Relaxed structures from a DFT study of P on Ru's site at the I2 stacking fault on (0001) in Ru (P63/mmc)

They can include metastable forms and reference structures, such as a clean host or a free molecule. Learned potentials proposed many of the starting structures, and made any amorphous part.

A guest at one site (PRu143), relaxed in r2SCAN:
144
Lattice="8.1128 -4.6839 0 0 9.3679 0 -1.3521 -0.7807 25.6536" pbc="T T T"
Ru 6.762 -3.903 2.09
Ru 2.704 -1.562 2.088
Ru 5.411 -1.562 2.092
Ru 1.351 0.78 2.1
Ru 4.056 0.781 2.09
Ru 6.761 0.781 2.093
Ru 0 3.123 2.088
Ru 2.705 3.122 2.09
Ru 5.407 3.122 2.091
Ru 1.353 5.467 2.092
Ru 4.057 5.464 2.093
Ru 0.001 7.808 2.09
Ru 4.059 -2.342 4.225
Ru 6.763 -2.342 4.233
Ru 0.002 0.001 4.224
Ru 2.705 0.001 4.224
Ru 5.41 0.001 4.223
Ru 1.354 2.342 4.224
Ru 4.056 2.342 4.235
Ru 6.762 2.343 4.226
Ru 0.001 4.686 4.225
Ru 2.706 4.685 4.223
Ru 5.41 4.685 4.226
Ru 1.353 7.028 4.233
Ru 6.766 -3.907 6.368
Ru 2.702 -1.558 6.359
Ru 5.411 -1.564 6.369
Ru 1.35 0.779 6.37
Ru 4.052 0.776 6.364
Ru 6.76 0.779 6.359
Ru 0.002 3.119 6.359
Ru 2.698 3.121 6.364
Ru 5.403 3.12 6.365
Ru 1.351 5.468 6.369
Ru 4.055 5.464 6.359
Ru 0 7.813 6.368
Ru 4.057 -2.342 8.467
Ru 6.763 -2.345 8.481
Ru 0.018 0.01 8.506
Ru 2.69 0.004 8.489
Ru 5.411 0 8.47
Ru 1.348 2.328 8.489
Ru 4.051 2.339 8.477
Ru 6.758 2.342 8.467
Ru 0.001 4.684 8.467
Ru 2.706 4.686 8.47
Ru 5.407 4.681 8.467
Ru 1.351 7.029 8.481
Ru 6.692 -3.919 10.618
Ru 2.724 -1.608 10.616
Ru 5.391 -1.57 10.605
P 1.455 0.84 10.64
Ru 4.087 0.765 10.619
Ru 6.766 0.782 10.598
Ru 5.396 3.115 10.603
Ru -0.031 3.163 10.616
Ru 2.706 3.157 10.619
Ru 1.336 5.454 10.605
Ru 4.06 5.469 10.598
Ru -0.048 7.755 10.618
Ru 5.431 -3.109 12.838
Ru 1.356 -0.796 12.818
Ru 4.06 -0.777 12.831
Ru 6.764 -0.791 12.835
Ru -0.011 1.573 12.818
Ru 2.733 1.578 12.839
Ru 5.401 1.573 12.837
Ru 1.357 3.904 12.831
Ru 4.062 3.891 12.837
Ru 6.772 3.91 12.829
Ru 0.023 6.258 12.838
Ru 2.697 6.254 12.835
Ru 6.77 -2.348 14.947
Ru 1.352 7.037 14.947
Ru 4.055 -2.343 14.97
Ru 0.003 0.002 14.964
Ru 2.7 0 14.967
Ru 5.409 -0.001 14.97
Ru 1.35 2.338 14.967
Ru 4.05 2.338 14.953
Ru 6.759 2.34 14.971
Ru -0.002 4.683 14.97
Ru 2.704 4.685 14.97
Ru 5.406 4.683 14.971
Ru 5.411 -3.12 17.078
Ru 1.351 -0.779 17.085
Ru 4.056 -0.78 17.075
Ru 6.76 -0.782 17.079
Ru 0.001 1.559 17.085
Ru 2.703 1.561 17.084
Ru 5.409 1.562 17.08
Ru 1.353 3.902 17.075
Ru 4.057 3.903 17.08
Ru 6.764 3.905 17.074
Ru 0.003 6.246 17.078
Ru 2.703 6.246 17.079
Ru 4.055 -2.344 19.219
Ru 6.758 -2.343 19.216
Ru -0.004 -0.002 19.222
Ru 2.703 -0.002 19.219
Ru 5.407 -0.002 19.221
Ru 1.35 2.342 19.219
Ru 4.054 2.341 19.215
Ru 6.758 2.341 19.219
Ru -0.003 4.684 19.219
Ru 2.701 4.684 19.221
Ru 5.407 4.682 19.219
Ru 1.35 7.024 19.216
Ru 4.056 -0.781 21.35
Ru 1.351 3.903 21.35
Ru 5.407 -3.123 21.355
Ru 1.352 -0.781 21.356
Ru 6.759 -0.781 21.354
Ru -0.001 1.561 21.356
Ru 2.704 1.561 21.356
Ru 5.407 1.56 21.353
Ru 4.055 3.902 21.353
Ru 6.759 3.903 21.351
Ru -0.001 6.244 21.355
Ru 2.703 6.245 21.354
Ru 4.055 -2.343 23.485
Ru 6.758 -2.343 23.481
Ru -0.003 -0.002 23.485
Ru 2.703 -0.001 23.485
Ru 5.406 -0.002 23.487
Ru 1.35 2.341 23.485
Ru 4.055 2.341 23.482
Ru 6.759 2.341 23.483
Ru -0.001 4.683 23.485
Ru 2.701 4.682 23.487
Ru 5.407 4.683 23.483
Ru 1.35 7.024 23.481
Ru 5.41 -3.123 25.615
Ru -1.35 -0.779 25.61
Ru 1.353 -0.78 25.613
Ru 4.058 -0.78 25.614
Ru 6.761 -0.78 25.616
Ru 0.001 1.562 25.613
Ru 2.705 1.562 25.616
Ru 5.411 1.562 25.616
Ru 1.354 3.904 25.614
Ru 4.058 3.905 25.616
Ru 0.001 6.246 25.615
Ru 2.705 6.246 25.616

A guest at one site (PRu143), relaxed in r2SCAN:
144
Lattice="8.1128 -4.6839 0 0 9.3679 0 -1.3521 -0.7807 25.6536" pbc="T T T"
Ru 6.762 -3.903 2.094
Ru 2.703 -1.558 2.099
Ru 5.41 -1.56 2.088
Ru 1.353 0.781 2.094
Ru 4.058 0.782 2.087
Ru 6.762 0.782 2.087
Ru 0.002 3.12 2.099
Ru 2.706 3.123 2.087
Ru 5.413 3.125 2.1
Ru 1.354 5.465 2.088
Ru 4.058 5.465 2.087
Ru 0.001 7.808 2.094
Ru 4.06 -2.34 4.228
Ru 6.764 -2.338 4.22
Ru 0.003 0.002 4.245
Ru 2.708 0.003 4.223
Ru 5.411 0.002 4.222
Ru 1.357 2.344 4.223
Ru 4.06 2.344 4.227
Ru 6.764 2.341 4.224
Ru 0.004 4.686 4.228
Ru 2.708 4.685 4.222
Ru 5.41 4.687 4.224
Ru 1.357 7.027 4.22
Ru 6.777 -3.911 6.358
Ru 2.707 -1.563 6.355
Ru 5.409 -1.56 6.36
Ru 1.339 0.773 6.362
Ru 4.057 0.78 6.36
Ru 6.761 0.781 6.361
Ru 0 3.126 6.355
Ru 2.704 3.123 6.36
Ru 5.407 3.122 6.356
Ru 1.353 5.464 6.36
Ru 4.056 5.465 6.361
Ru 0.001 7.824 6.358
Ru 4.06 -2.342 8.471
Ru 6.777 -2.33 8.476
P -0.01 -0.006 8.538
Ru 2.71 -0.017 8.477
Ru 5.41 0.001 8.471
Ru 4.057 2.342 8.469
Ru 1.34 2.355 8.477
Ru 6.748 2.351 8.477
Ru 0.002 4.687 8.471
Ru 2.706 4.685 8.471
Ru 5.41 4.668 8.477
Ru 1.37 7.034 8.476
Ru 6.733 -3.894 10.631
Ru 2.698 -1.569 10.612
Ru 5.399 -1.57 10.603
Ru 1.365 0.788 10.626
Ru 4.045 0.783 10.603
Ru 6.759 0.776 10.603
Ru -0.01 3.121 10.612
Ru 2.701 3.111 10.603
Ru 5.397 3.116 10.613
Ru 1.339 5.46 10.603
Ru 4.051 5.466 10.603
Ru -0.006 7.778 10.631
Ru 5.426 -3.127 12.8
Ru 1.351 -0.771 12.834
Ru 4.073 -0.776 12.842
Ru 6.766 -0.768 12.84
Ru 0.008 1.555 12.834
Ru 2.692 1.554 12.795
Ru 5.414 1.559 12.842
Ru 1.364 3.915 12.842
Ru 4.057 3.909 12.842
Ru 6.775 3.912 12.836
Ru 2.718 6.243 12.84
Ru 0.005 6.263 12.8
Ru 4.054 -2.342 14.969
Ru 6.755 -2.345 14.968
Ru -0.001 -0.001 14.972
Ru 2.704 0.001 14.967
Ru 5.407 -0.001 14.965
Ru 1.353 2.341 14.967
Ru 4.054 2.34 14.969
Ru 6.762 2.34 14.967
Ru -0.001 4.682 14.969
Ru 2.702 4.683 14.965
Ru 5.407 4.686 14.967
Ru 1.347 7.022 14.968
Ru 5.408 -3.122 17.078
Ru 1.353 -0.782 17.079
Ru 4.055 -0.781 17.086
Ru 6.76 -0.781 17.084
Ru -0.001 1.563 17.079
Ru 2.704 1.561 17.076
Ru 5.408 1.561 17.082
Ru 1.351 3.903 17.086
Ru 4.056 3.902 17.082
Ru 6.757 3.901 17.081
Ru 0 6.245 17.078
Ru 2.704 6.245 17.084
Ru 4.053 -2.343 19.22
Ru 6.758 -2.346 19.223
Ru -0.004 -0.002 19.217
Ru 2.701 0 19.22
Ru 5.405 -0.002 19.212
Ru 1.35 2.339 19.22
Ru 4.054 2.341 19.222
Ru 6.758 2.341 19.223
Ru -0.002 4.682 19.22
Ru 2.701 4.682 19.212
Ru 5.406 4.682 19.223
Ru 1.347 7.025 19.223
Ru 5.406 -3.122 21.352
Ru 1.352 -0.781 21.354
Ru 4.056 -0.781 21.357
Ru 6.759 -0.781 21.354
Ru -0.001 1.561 21.354
Ru 2.703 1.561 21.352
Ru 5.407 1.56 21.355
Ru 1.352 3.903 21.357
Ru 4.054 3.903 21.355
Ru 6.761 3.903 21.361
Ru -0.001 6.243 21.352
Ru 2.703 6.244 21.354
Ru 4.054 -2.343 23.486
Ru 6.758 -2.344 23.486
Ru -0.002 -0.001 23.481
Ru 2.703 0 23.486
Ru 5.407 -0.001 23.483
Ru 1.351 2.341 23.486
Ru 4.055 2.341 23.487
Ru 6.759 2.342 23.482
Ru -0.002 4.683 23.486
Ru 2.703 4.683 23.483
Ru 5.408 4.683 23.482
Ru 1.349 7.024 23.486
Ru 2.705 -3.121 25.615
Ru 5.412 -3.121 25.611
Ru -1.349 -0.779 25.625
Ru 1.353 -0.779 25.612
Ru 4.059 -0.779 25.617
Ru 0.002 1.561 25.612
Ru 2.708 1.563 25.613
Ru 5.411 1.564 25.612
Ru -1.351 3.903 25.615
Ru 1.354 3.905 25.617
Ru 4.06 3.904 25.612
Ru 0.003 6.247 25.611

A guest at one site (PRu143), relaxed in r2SCAN:
144
Lattice="8.1128 -4.6839 0 0 9.3679 0 -1.3521 -0.7807 25.6536" pbc="T T T"
Ru 6.764 -3.903 2.093
Ru 2.704 -1.56 2.089
Ru 5.41 -1.56 2.092
Ru 1.354 0.782 2.112
Ru 4.058 0.781 2.091
Ru 6.762 0.782 2.087
Ru 0.001 3.122 2.089
Ru 2.706 3.124 2.091
Ru 5.41 3.123 2.091
Ru 1.354 5.465 2.092
Ru 4.058 5.465 2.087
Ru 0.002 7.809 2.093
Ru 4.061 -2.341 4.22
Ru 6.758 -2.336 4.219
Ru 0.014 0.008 4.235
Ru 2.697 0.005 4.23
Ru 5.413 0.001 4.222
Ru 1.353 2.333 4.23
Ru 4.066 2.348 4.219
Ru 6.761 2.343 4.221
Ru 0.003 4.688 4.22
Ru 2.707 4.687 4.222
Ru 5.41 4.683 4.221
Ru 1.356 7.02 4.219
P 1.39 0.802 6.349
Ru 6.748 -3.888 6.359
Ru 2.696 -1.584 6.361
Ru 5.404 -1.561 6.362
Ru 4.065 0.797 6.36
Ru 6.764 0.782 6.363
Ru -0.024 3.127 6.361
Ru 2.723 3.122 6.36
Ru 5.409 3.123 6.363
Ru 1.351 5.461 6.362
Ru 4.059 5.467 6.363
Ru 0.007 7.787 6.359
Ru 4.06 -2.342 8.476
Ru 6.757 -2.339 8.478
Ru 0.016 0.009 8.462
Ru 2.689 0.008 8.467
Ru 5.41 -0.001 8.474
Ru 1.351 2.324 8.467
Ru 4.062 2.345 8.479
Ru 6.76 2.343 8.475
Ru 0.002 4.687 8.476
Ru 2.704 4.686 8.474
Ru 5.409 4.683 8.475
Ru 1.353 7.021 8.478
Ru 6.752 -3.923 10.607
Ru 2.71 -1.561 10.612
Ru 5.396 -1.562 10.599
Ru 1.341 0.774 10.576
Ru 4.054 0.759 10.608
Ru 6.75 0.774 10.609
Ru 0.003 3.127 10.612
Ru 2.684 3.131 10.608
Ru 5.405 3.121 10.604
Ru 1.345 5.454 10.599
Ru 4.046 5.459 10.609
Ru -0.022 7.809 10.607
Ru 5.422 -3.119 12.834
Ru 1.359 -0.786 12.84
Ru 4.061 -0.775 12.831
Ru 6.773 -0.781 12.834
Ru -0.001 1.57 12.84
Ru 2.721 1.571 12.842
Ru 5.408 1.565 12.832
Ru 1.36 3.904 12.831
Ru 4.059 3.901 12.832
Ru 6.773 3.91 12.831
Ru 0.01 6.255 12.834
Ru 2.71 6.256 12.834
Ru 4.055 -2.344 14.97
Ru 6.759 -2.343 14.968
Ru 0 0 14.969
Ru 2.702 -0.001 14.966
Ru 5.408 -0.001 14.971
Ru 1.35 2.34 14.966
Ru 4.055 2.341 14.968
Ru 6.759 2.34 14.969
Ru -0.002 4.683 14.97
Ru 2.703 4.684 14.971
Ru 5.406 4.683 14.969
Ru 1.35 7.025 14.968
Ru 5.408 -3.124 17.083
Ru 1.351 -0.78 17.084
Ru 4.056 -0.78 17.08
Ru 6.759 -0.78 17.082
Ru 0 1.56 17.084
Ru 2.703 1.56 17.082
Ru 5.409 1.56 17.082
Ru 1.352 3.903 17.08
Ru 4.055 3.904 17.082
Ru 6.761 3.903 17.081
Ru -0.002 6.245 17.083
Ru 2.704 6.244 17.082
Ru 4.054 -2.343 19.222
Ru 6.757 -2.343 19.22
Ru -0.004 -0.003 19.226
Ru 2.702 -0.002 19.221
Ru 5.404 -0.003 19.224
Ru 1.35 2.341 19.221
Ru 4.054 2.341 19.219
Ru 6.758 2.341 19.221
Ru -0.002 4.682 19.222
Ru 2.7 4.682 19.224
Ru 5.406 4.682 19.221
Ru 1.35 7.023 19.22
Ru 5.406 -3.123 21.356
Ru 1.351 -0.782 21.355
Ru 4.055 -0.782 21.357
Ru 6.759 -0.781 21.357
Ru -0.001 1.561 21.355
Ru 2.704 1.561 21.356
Ru 5.407 1.561 21.357
Ru 1.351 3.902 21.357
Ru 4.055 3.903 21.357
Ru 6.76 3.903 21.355
Ru -0.002 6.244 21.356
Ru 2.703 6.244 21.357
Ru 4.055 -2.343 23.487
Ru 6.758 -2.344 23.483
Ru -0.001 -0.001 23.495
Ru 2.701 -0.001 23.484
Ru 5.407 -0.001 23.488
Ru 1.35 2.34 23.484
Ru 4.054 2.34 23.486
Ru 6.76 2.342 23.484
Ru -0.002 4.684 23.487
Ru 2.703 4.683 23.488
Ru 5.408 4.683 23.484
Ru 1.349 7.024 23.483
Ru 5.412 -3.122 25.622
Ru -1.349 -0.779 25.616
Ru 1.354 -0.78 25.616
Ru 4.057 -0.779 25.614
Ru 6.762 -0.78 25.614
Ru 0.002 1.562 25.616
Ru 2.704 1.561 25.621
Ru 5.412 1.563 25.614
Ru 1.354 3.903 25.614
Ru 4.059 3.905 25.614
Ru 0.002 6.248 25.622
Ru 2.706 6.246 25.614

A guest at one site (PRu143), relaxed in r2SCAN:
144
Lattice="8.1128 -4.6839 0 0 9.3679 0 -1.3521 -0.7807 25.6536" pbc="T T T"
Ru 6.748 -3.887 2.089
Ru 2.697 -1.583 2.089
Ru 5.405 -1.559 2.089
P 1.384 0.799 2.099
Ru 4.068 0.797 2.089
Ru 6.764 0.782 2.089
Ru -0.022 3.128 2.089
Ru 2.725 3.124 2.089
Ru 5.412 3.124 2.089
Ru 1.352 5.46 2.089
Ru 4.059 5.467 2.089
Ru 0.008 7.787 2.089
Ru 4.06 -2.341 4.225
Ru 6.759 -2.337 4.226
Ru 0.012 0.007 4.214
Ru 2.697 0.005 4.218
Ru 5.412 0.001 4.224
Ru 1.353 2.333 4.218
Ru 4.064 2.346 4.226
Ru 6.762 2.344 4.225
Ru 0.003 4.687 4.225
Ru 2.707 4.686 4.224
Ru 5.411 4.684 4.225
Ru 1.355 7.022 4.226
Ru 1.353 0.781 6.34
Ru 6.763 -3.903 6.359
Ru 2.704 -1.561 6.364
Ru 5.408 -1.562 6.357
Ru 4.056 0.781 6.361
Ru 6.761 0.781 6.364
Ru 0 3.122 6.364
Ru 2.704 3.122 6.361
Ru 5.409 3.123 6.359
Ru 1.352 5.465 6.357
Ru 4.057 5.465 6.364
Ru 0.001 7.808 6.359
Ru 4.058 -2.341 8.474
Ru 6.763 -2.342 8.466
Ru 0.003 0.002 8.47
Ru 2.704 0.002 8.473
Ru 5.409 0.001 8.474
Ru 1.354 2.341 8.473
Ru 4.056 2.342 8.467
Ru 6.763 2.343 8.474
Ru 0.001 4.685 8.474
Ru 2.705 4.684 8.474
Ru 5.411 4.685 8.474
Ru 1.353 7.029 8.466
Ru 6.756 -3.912 10.608
Ru 2.697 -1.566 10.61
Ru 5.399 -1.562 10.605
Ru 1.342 0.775 10.592
Ru 4.05 0.772 10.609
Ru 6.751 0.775 10.603
Ru -0.008 3.119 10.61
Ru 2.694 3.121 10.609
Ru 5.402 3.119 10.608
Ru 1.347 5.456 10.605
Ru 4.047 5.459 10.603
Ru -0.01 7.807 10.608
Ru 5.419 -3.118 12.84
Ru 1.364 -0.782 12.838
Ru 4.065 -0.778 12.832
Ru 6.771 -0.779 12.836
Ru 0.005 1.572 12.838
Ru 2.714 1.567 12.839
Ru 5.412 1.568 12.835
Ru 1.358 3.909 12.832
Ru 4.064 3.903 12.835
Ru 6.766 3.907 12.833
Ru 0.009 6.252 12.84
Ru 2.711 6.254 12.836
Ru 4.055 -2.343 14.97
Ru 6.76 -2.343 14.969
Ru -0.002 -0.001 14.971
Ru 2.703 0 14.969
Ru 5.406 -0.001 14.971
Ru 1.351 2.341 14.969
Ru 4.054 2.341 14.97
Ru 6.76 2.341 14.968
Ru -0.001 4.683 14.97
Ru 2.702 4.683 14.971
Ru 5.407 4.684 14.968
Ru 1.351 7.026 14.969
Ru 5.408 -3.123 17.084
Ru 1.351 -0.78 17.081
Ru 4.056 -0.78 17.083
Ru 6.76 -0.781 17.083
Ru 0 1.56 17.081
Ru 2.703 1.561 17.085
Ru 5.409 1.56 17.083
Ru 1.352 3.903 17.083
Ru 4.056 3.904 17.083
Ru 6.761 3.904 17.081
Ru -0.001 6.245 17.084
Ru 2.704 6.244 17.083
Ru 4.054 -2.344 19.222
Ru 6.756 -2.345 19.22
Ru -0.003 -0.002 19.236
Ru 2.7 -0.001 19.221
Ru 5.406 -0.001 19.225
Ru 1.349 2.339 19.221
Ru 4.052 2.339 19.221
Ru 6.759 2.342 19.22
Ru -0.003 4.683 19.222
Ru 2.702 4.682 19.225
Ru 5.407 4.682 19.22
Ru 1.347 7.024 19.22
Ru 5.408 -3.125 21.364
Ru 1.351 -0.781 21.357
Ru 4.055 -0.781 21.354
Ru 6.759 -0.782 21.354
Ru -0.001 1.561 21.357
Ru 2.701 1.559 21.364
Ru 5.408 1.56 21.355
Ru 1.352 3.902 21.354
Ru 4.055 3.903 21.355
Ru 6.76 3.903 21.359
Ru -0.002 6.246 21.364
Ru 2.702 6.244 21.354
Ru 4.054 -2.343 23.488
Ru 6.758 -2.344 23.483
Ru -0.002 -0.001 23.504
Ru 2.702 -0.002 23.485
Ru 5.406 -0.001 23.484
Ru 1.349 2.341 23.485
Ru 4.054 2.341 23.487
Ru 6.759 2.342 23.487
Ru -0.002 4.683 23.488
Ru 2.702 4.682 23.484
Ru 5.408 4.683 23.487
Ru 1.349 7.025 23.483
Ru 2.708 -3.122 25.611
Ru 5.406 -3.119 25.61
Ru -1.339 -0.773 25.622
Ru 1.342 -0.775 25.618
Ru 4.059 -0.78 25.612
Ru 0 1.55 25.618
Ru 2.71 1.565 25.609
Ru 5.408 1.562 25.611
Ru -1.35 3.906 25.611
Ru 1.353 3.905 25.612
Ru 4.057 3.903 25.611
Ru 0.002 6.241 25.61

A guest at one site (PRu143), relaxed in r2SCAN:
144
Lattice="8.1128 -4.6839 0 0 9.3679 0 -1.3521 -0.7807 25.6536" pbc="T T T"
Ru 6.771 -3.905 2.085
Ru 2.712 -1.564 2.092
Ru 5.409 -1.561 2.091
Ru 1.343 0.775 2.078
Ru 4.058 0.784 2.09
Ru 6.763 0.781 2.09
Ru 0.001 3.13 2.092
Ru 2.708 3.122 2.09
Ru 5.404 3.12 2.092
Ru 1.352 5.464 2.091
Ru 4.058 5.466 2.09
Ru 0.004 7.817 2.085
Ru 4.059 -2.34 4.218
Ru 6.764 -2.339 4.225
Ru 0.003 0.002 4.2
Ru 2.706 0.002 4.22
Ru 5.411 0.002 4.224
Ru 1.354 2.343 4.22
Ru 4.06 2.344 4.221
Ru 6.763 2.343 4.223
Ru 0.003 4.685 4.218
Ru 2.707 4.686 4.224
Ru 5.411 4.686 4.223
Ru 1.356 7.028 4.225
Ru 6.761 -3.904 6.36
Ru 2.703 -1.56 6.354
Ru 5.408 -1.56 6.361
Ru 1.351 0.78 6.359
Ru 4.056 0.779 6.361
Ru 6.76 0.781 6.361
Ru 0.001 3.121 6.354
Ru 2.703 3.123 6.361
Ru 5.411 3.124 6.354
Ru 1.353 5.464 6.361
Ru 4.056 5.464 6.361
Ru 0 7.807 6.36
Ru 4.056 -2.341 8.472
Ru 6.763 -2.341 8.475
Ru 0.001 0.001 8.465
Ru 2.704 0 8.474
Ru 5.409 0.001 8.471
Ru 1.352 2.342 8.474
Ru 4.059 2.344 8.472
Ru 6.762 2.344 8.474
Ru 0.001 4.683 8.472
Ru 2.705 4.684 8.471
Ru 5.411 4.684 8.474
Ru 1.354 7.027 8.475
Ru 6.75 -3.906 10.609
Ru 2.695 -1.566 10.606
Ru 5.401 -1.567 10.604
Ru 1.346 0.777 10.611
Ru 4.048 0.777 10.605
Ru 6.754 0.777 10.606
Ru -0.009 3.117 10.606
Ru 2.697 3.117 10.605
Ru 5.399 3.117 10.606
Ru 1.343 5.46 10.604
Ru 4.05 5.461 10.606
Ru -0.007 7.799 10.609
Ru 5.415 -3.117 12.834
Ru 1.36 -0.776 12.835
Ru 4.066 -0.774 12.839
Ru 6.768 -0.774 12.838
Ru 0.008 1.566 12.835
Ru 2.709 1.564 12.833
Ru 5.417 1.564 12.836
Ru 1.363 3.909 12.839
Ru 4.063 3.909 12.836
Ru 6.773 3.91 12.843
Ru 0.008 6.248 12.834
Ru 2.714 6.248 12.838
Ru 4.055 -2.342 14.971
Ru 6.76 -2.342 14.971
Ru -0.002 -0.001 14.969
Ru 2.703 -0.001 14.971
Ru 5.408 0 14.97
Ru 1.351 2.341 14.971
Ru 4.056 2.342 14.971
Ru 6.76 2.342 14.968
Ru -0.001 4.683 14.971
Ru 2.704 4.684 14.97
Ru 5.408 4.683 14.968
Ru 1.351 7.025 14.971
Ru 5.409 -3.122 17.08
Ru 1.351 -0.781 17.081
Ru 4.057 -0.781 17.085
Ru 6.76 -0.782 17.084
Ru -0.001 1.56 17.081
Ru 2.706 1.562 17.083
Ru 5.409 1.562 17.082
Ru 1.352 3.903 17.085
Ru 4.057 3.903 17.082
Ru 6.762 3.904 17.096
Ru 0.001 6.246 17.08
Ru 2.703 6.246 17.084
Ru 4.054 -2.343 19.221
Ru 6.759 -2.346 19.231
Ru -0.003 -0.002 19.226
Ru 2.701 -0.002 19.221
Ru 5.406 -0.001 19.221
Ru 1.349 2.34 19.221
Ru 4.057 2.342 19.23
Ru 6.758 2.34 19.224
Ru -0.002 4.683 19.221
Ru 2.702 4.682 19.221
Ru 5.406 4.682 19.224
Ru 1.347 7.026 19.231
Ru 5.407 -3.123 21.354
Ru 1.351 -0.781 21.357
Ru 4.055 -0.781 21.352
Ru 6.76 -0.781 21.359
Ru 0 1.56 21.357
Ru 2.703 1.561 21.359
Ru 5.408 1.56 21.357
Ru 1.351 3.903 21.352
Ru 4.055 3.904 21.357
Ru 6.76 3.903 21.375
Ru -0.001 6.244 21.354
Ru 2.704 6.245 21.359
Ru 4.053 -2.342 23.482
Ru 6.759 -2.338 23.481
Ru -0.015 -0.009 23.493
Ru 2.704 0 23.483
Ru 5.406 -0.003 23.483
Ru 1.352 2.342 23.483
Ru 4.05 2.338 23.48
Ru 6.762 2.355 23.488
Ru -0.002 4.681 23.482
Ru 2.701 4.683 23.483
Ru 5.42 4.678 23.488
Ru 1.355 7.022 23.481
Ru 2.711 -3.123 25.613
Ru 5.42 -3.1 25.613
Ru 1.368 -0.795 25.612
Ru 4.056 -0.781 25.613
Ru -0.005 1.582 25.612
Ru 2.706 1.562 25.612
Ru 5.393 1.563 25.613
Ru -1.349 3.909 25.613
Ru 1.352 3.903 25.613
Ru 4.05 3.889 25.613
P 6.728 3.884 25.642
Ru 0.025 6.243 25.613
